Relaxed structures: F-43m AlP(111)A on F-43m GaP(111)B

4 cells of AlP(111)A on 4 of GaP(111)B, with [1-10] along [10-1]; the film is strained by −0.5% and −0.5% in the plane and +0.4% along its normal. The learned potential PET-MAD placed the film on the substrate, for up to three pairs of terminations. DFT then relaxed up to 6 Å on each side of the interface, with the rest of the substrate held and the rest of the film rigid, and the same atoms of each slab alone.

The interface (28 Al, 32 Ga and 60 P atoms), relaxed in r2SCAN+rVV10:
120
Lattice="7.6854 0 0 -3.8427 6.6558 0 0 0 60.48" pbc="T T F"
Ga 1.921 1.27 7.549
Ga 0.139 4.359 7.547
Ga 3.709 4.362 7.547
P -0.211 2.099 7.649
P 4.053 2.099 7.648
P -1.918 5.549 7.718
P 1.922 5.79 7.651
Ga -0.006 2.216 10.04
Ga 3.852 2.216 10.041
Ga 1.924 5.557 10.042
Ga -1.919 5.549 10.129
P 3.851 0.005 10.867
P 7.681 0.006 10.866
P 1.923 3.329 10.855
P 5.765 3.322 10.866
Ga 0 0 13.21
Ga 3.843 0 13.21
Ga -1.921 3.328 13.21
Ga 1.921 3.328 13.21
P 1.921 1.109 13.995
P 5.764 1.109 13.995
P 0 4.437 13.995
P 3.843 4.437 13.995
Ga 1.921 1.109 16.348
Ga 5.764 1.109 16.348
Ga 0 4.437 16.348
Ga 3.843 4.437 16.348
P 0 2.219 17.132
P 3.843 2.219 17.132
P -1.921 5.546 17.132
P 1.921 5.546 17.132
Ga 0 2.219 19.485
Ga 3.843 2.219 19.485
Ga -1.921 5.546 19.485
Ga 1.921 5.546 19.485
P 0 0 20.27
P 3.843 0 20.27
P -1.921 3.328 20.27
P 1.921 3.328 20.27
Ga 0 0 22.623
Ga 3.843 0 22.623
Ga -1.921 3.328 22.623
Ga 1.921 3.328 22.623
P 1.921 1.109 23.407
P 5.764 1.109 23.407
P 0 4.437 23.407
P 3.843 4.437 23.407
Ga 1.92 1.108 25.756
Ga 5.763 1.108 25.758
Ga -0.002 4.437 25.757
Ga 3.84 4.436 25.756
P -0.001 2.218 26.537
P 3.84 2.218 26.535
P -1.923 5.544 26.534
P 1.919 5.543 26.536
Ga -0.001 2.216 28.887
Ga 3.841 2.215 28.884
Ga -1.924 5.542 28.883
Ga 1.919 5.543 28.886
P 1.92 3.323 29.673
P 5.761 3.324 29.67
P -0.004 6.652 29.672
P 3.841 6.651 29.671
Ga 1.917 3.321 32.029
Al 5.759 3.319 32.028
Al -0.004 6.648 32.029
Al 3.838 6.649 32.028
P 1.916 1.101 32.815
P 5.76 1.101 32.817
P -0.006 4.429 32.816
P 3.838 4.43 32.815
Al 1.913 1.101 35.177
Al 5.756 1.099 35.179
Al -0.006 4.426 35.177
Al 3.834 4.427 35.178
P -0.008 2.209 35.968
P 3.835 2.208 35.968
P -1.929 5.537 35.965
P 1.914 5.536 35.968
Al -0.012 2.207 38.33
Al 3.831 2.207 38.33
Al -1.933 5.534 38.33
Al 1.909 5.534 38.33
P 1.909 3.316 39.129
P 5.752 3.316 39.129
P -0.012 6.644 39.129
P 3.83 6.644 39.129
Al 1.909 3.316 41.496
Al 5.752 3.316 41.496
Al -0.012 6.644 41.496
Al 3.831 6.644 41.496
P 1.909 1.097 42.295
P 5.752 1.097 42.295
P -0.012 4.425 42.295
P 3.83 4.425 42.295
Al 1.909 1.097 44.661
Al 5.752 1.097 44.661
Al -0.012 4.425 44.661
Al 3.83 4.425 44.661
P -0.012 2.206 45.461
P 3.83 2.206 45.461
P -1.933 5.534 45.461
P 1.909 5.534 45.461
Al -0.012 2.207 47.827
Al 3.831 2.207 47.827
Al -1.933 5.534 47.827
Al 1.909 5.534 47.827
P -0.012 6.644 48.317
P 1.904 3.312 48.708
P 5.756 3.313 48.709
P 3.83 6.649 48.709
Al -0.015 6.65 50.524
Al 2.033 3.395 51.155
Al 5.617 3.396 51.155
Al 3.824 6.505 51.157
P 2.009 1.042 51.802
P 5.641 1.044 51.805
P -0.018 4.549 51.801
P 3.824 4.433 52.163
Al -0.018 6.646 52.933

The strained slab of F-43m AlP(111)A alone (28 Al and 28 P atoms), relaxed in r2SCAN+rVV10:
56
Lattice="7.6854 0 0 -3.8427 6.6558 0 0 0 33.6" pbc="T T F"
P 1.911 1.331 6.726
Al -1.932 3.479 6.671
P 0.192 4.308 6.726
P 3.63 4.309 6.726
Al -3.713 6.563 6.671
Al -0.152 6.562 6.671
P 5.753 1.098 6.789
Al 1.911 1.108 9.102
Al -0.002 4.42 9.102
Al 3.824 4.421 9.102
Al 5.754 1.098 9.212
P -0.001 2.212 9.96
P 3.823 2.212 9.96
P -1.932 5.535 9.952
P 1.911 5.524 9.96
Al -0.012 2.207 12.323
Al 3.831 2.207 12.323
Al -1.933 5.534 12.323
Al 1.909 5.534 12.323
P 1.909 3.316 13.123
P 5.752 3.316 13.123
P -0.012 6.644 13.123
P 3.83 6.644 13.123
Al 1.909 3.316 15.489
Al 5.752 3.316 15.489
Al -0.012 6.644 15.489
Al 3.831 6.644 15.489
P 1.909 1.097 16.289
P 5.752 1.097 16.289
P -0.012 4.425 16.289
P 3.83 4.425 16.289
Al 1.909 1.097 18.655
Al 5.752 1.097 18.655
Al -0.012 4.425 18.655
Al 3.83 4.425 18.655
P -0.012 2.206 19.454
P 3.83 2.206 19.454
P -1.933 5.534 19.454
P 1.909 5.534 19.454
Al -0.012 2.207 21.821
Al 3.831 2.207 21.821
Al -1.933 5.534 21.821
Al 1.909 5.534 21.821
P -0.012 6.644 22.31
P 1.904 3.312 22.702
P 5.756 3.313 22.703
P 3.83 6.649 22.703
Al -0.015 6.65 24.517
Al 2.033 3.395 25.149
Al 5.617 3.396 25.149
Al 3.824 6.505 25.15
P 2.009 1.042 25.796
P 5.641 1.044 25.799
P -0.018 4.549 25.795
P 3.824 4.433 26.157
Al -0.018 6.646 26.927

The interface (28 Al, 32 Ga and 60 P atoms), relaxed in r2SCAN+rVV10:
120
Lattice="7.6854 0 0 -3.8427 6.6558 0 0 0 60.48" pbc="T T F"
P 3.844 4.443 6.879
Ga 3.846 2.469 8.394
Ga -2.137 5.426 8.4
Ga 2.137 5.429 8.399
P 3.84 0.002 8.864
Ga 0.003 2.227 9.193
P 1.94 3.34 9.488
P 5.75 3.339 9.491
P 3.843 6.647 9.488
Ga 3.841 0.005 11.413
Ga -0.001 0.017 11.824
Ga -1.903 3.321 11.826
Ga 1.908 3.322 11.825
P 1.972 1.081 12.484
P 5.71 1.078 12.483
P 3.844 4.438 12.529
P 0.001 4.501 12.483
Ga 1.921 1.109 14.849
Ga 5.764 1.109 14.849
Ga 0 4.437 14.849
Ga 3.843 4.437 14.849
P 0 2.219 15.633
P 3.843 2.219 15.633
P -1.921 5.546 15.633
P 1.921 5.546 15.633
Ga 0 2.219 17.986
Ga 3.843 2.219 17.986
Ga -1.921 5.546 17.986
Ga 1.921 5.546 17.986
P 0 0 18.771
P 3.843 0 18.771
P -1.921 3.328 18.771
P 1.921 3.328 18.771
Ga 0 0 21.124
Ga 3.843 0 21.124
Ga -1.921 3.328 21.124
Ga 1.921 3.328 21.124
P 1.921 1.109 21.908
P 5.764 1.109 21.908
P 0 4.437 21.908
P 3.843 4.437 21.908
Ga 1.921 1.109 24.262
Ga 5.764 1.109 24.262
Ga 0 4.437 24.262
Ga 3.843 4.437 24.262
P 0 2.219 25.046
P 3.843 2.219 25.046
P -1.921 5.546 25.046
P 1.921 5.546 25.046
Ga 0 2.219 27.396
Ga 3.842 2.22 27.396
Ga -1.922 5.547 27.395
Ga 1.919 5.547 27.396
P 3.841 0.001 28.174
P -1.922 3.327 28.174
P 1.92 3.328 28.176
P 3.841 6.654 28.173
Ga 1.92 3.326 30.524
Ga 5.762 3.326 30.523
Ga -0.001 6.653 30.522
Ga 3.841 6.653 30.522
P 1.92 1.104 31.312
P 5.762 1.106 31.309
P -0.003 4.434 31.312
P 3.841 4.435 31.312
Al 1.915 1.102 33.671
Al 5.758 1.102 33.669
Al -0.006 4.431 33.67
Al 3.837 4.43 33.67
P -0.007 2.211 34.458
P 3.836 2.211 34.459
P -1.928 5.538 34.457
P 1.915 5.54 34.458
Al -0.009 2.21 36.822
Al 3.833 2.211 36.822
Al -1.929 5.538 36.821
Al 1.911 5.538 36.821
P 1.911 3.319 37.612
P 5.755 3.32 37.612
P -0.01 6.648 37.613
P 3.834 6.647 37.611
Al 1.908 3.318 39.974
Al 5.751 3.318 39.974
Al -0.013 6.646 39.974
Al 3.83 6.646 39.974
P 1.908 1.099 40.774
P 5.751 1.099 40.774
P -0.013 4.427 40.774
P 3.83 4.427 40.774
Al 1.908 1.099 43.14
Al 5.751 1.099 43.14
Al -0.013 4.427 43.14
Al 3.83 4.427 43.14
P -0.013 2.209 43.939
P 3.83 2.209 43.939
P -1.934 5.537 43.939
P 1.908 5.537 43.939
Al -0.013 2.209 46.306
Al 3.83 2.209 46.306
Al -1.934 5.537 46.306
Al 1.908 5.537 46.306
P 1.908 3.318 47.105
P 5.751 3.318 47.105
P -0.013 6.646 47.105
P 3.83 6.646 47.105
Al 3.841 0.007 49.477
Al 7.649 0.009 49.477
Al 1.903 3.326 49.474
Al 5.746 3.307 49.477
P 1.901 1.082 50.276
P 5.744 1.109 50.25
P -0.04 4.447 50.278
P 3.844 4.447 50.277
Al 5.742 1.115 52.624
Al 1.898 1.562 52.595
Al 0.375 4.212 52.599
Al 3.426 4.212 52.598
P -0.064 2.196 53.6
P 3.862 2.194 53.601
P 1.901 5.6 53.601

The strained slab of F-43m AlP(111)A alone (28 Al and 28 P atoms), relaxed in r2SCAN+rVV10:
56
Lattice="7.6854 0 0 -3.8427 6.6558 0 0 0 35.84" pbc="T T F"
P 5.753 3.319 7.106
Al 5.754 1.377 8.595
Al -0.251 4.29 8.595
Al 4.072 4.29 8.594
P 1.91 5.537 9.037
Al 1.911 1.101 9.483
P -0.028 2.221 9.708
P 3.85 2.221 9.708
P -1.932 5.518 9.709
Al 1.91 5.538 11.621
Al 0.004 2.201 12.048
Al 3.816 2.201 12.048
Al -1.933 5.555 12.048
P 1.91 3.392 12.726
P 0.051 6.611 12.727
P 3.768 6.61 12.727
P 5.753 3.318 12.776
Al 1.908 3.318 15.108
Al 5.751 3.318 15.108
Al -0.013 6.646 15.108
Al 3.83 6.646 15.108
P 1.908 1.099 15.907
P 5.751 1.099 15.907
P -0.013 4.427 15.907
P 3.83 4.427 15.907
Al 1.908 1.099 18.273
Al 5.751 1.099 18.273
Al -0.013 4.427 18.273
Al 3.83 4.427 18.273
P -0.013 2.209 19.073
P 3.83 2.209 19.073
P -1.934 5.537 19.073
P 1.908 5.537 19.073
Al -0.013 2.209 21.439
Al 3.83 2.209 21.439
Al -1.934 5.537 21.439
Al 1.908 5.537 21.439
P 1.908 3.318 22.239
P 5.751 3.318 22.239
P -0.013 6.646 22.239
P 3.83 6.646 22.239
Al 3.841 0.007 24.61
Al 7.649 0.009 24.611
Al 1.903 3.326 24.608
Al 5.746 3.307 24.611
P 1.901 1.082 25.409
P 5.744 1.109 25.384
P -0.04 4.447 25.411
P 3.844 4.447 25.41
Al 1.898 1.562 27.729
Al 0.375 4.212 27.733
Al 3.426 4.212 27.731
Al 5.742 1.115 27.758
P -0.064 2.196 28.734
P 3.862 2.194 28.735
P 1.901 5.6 28.735
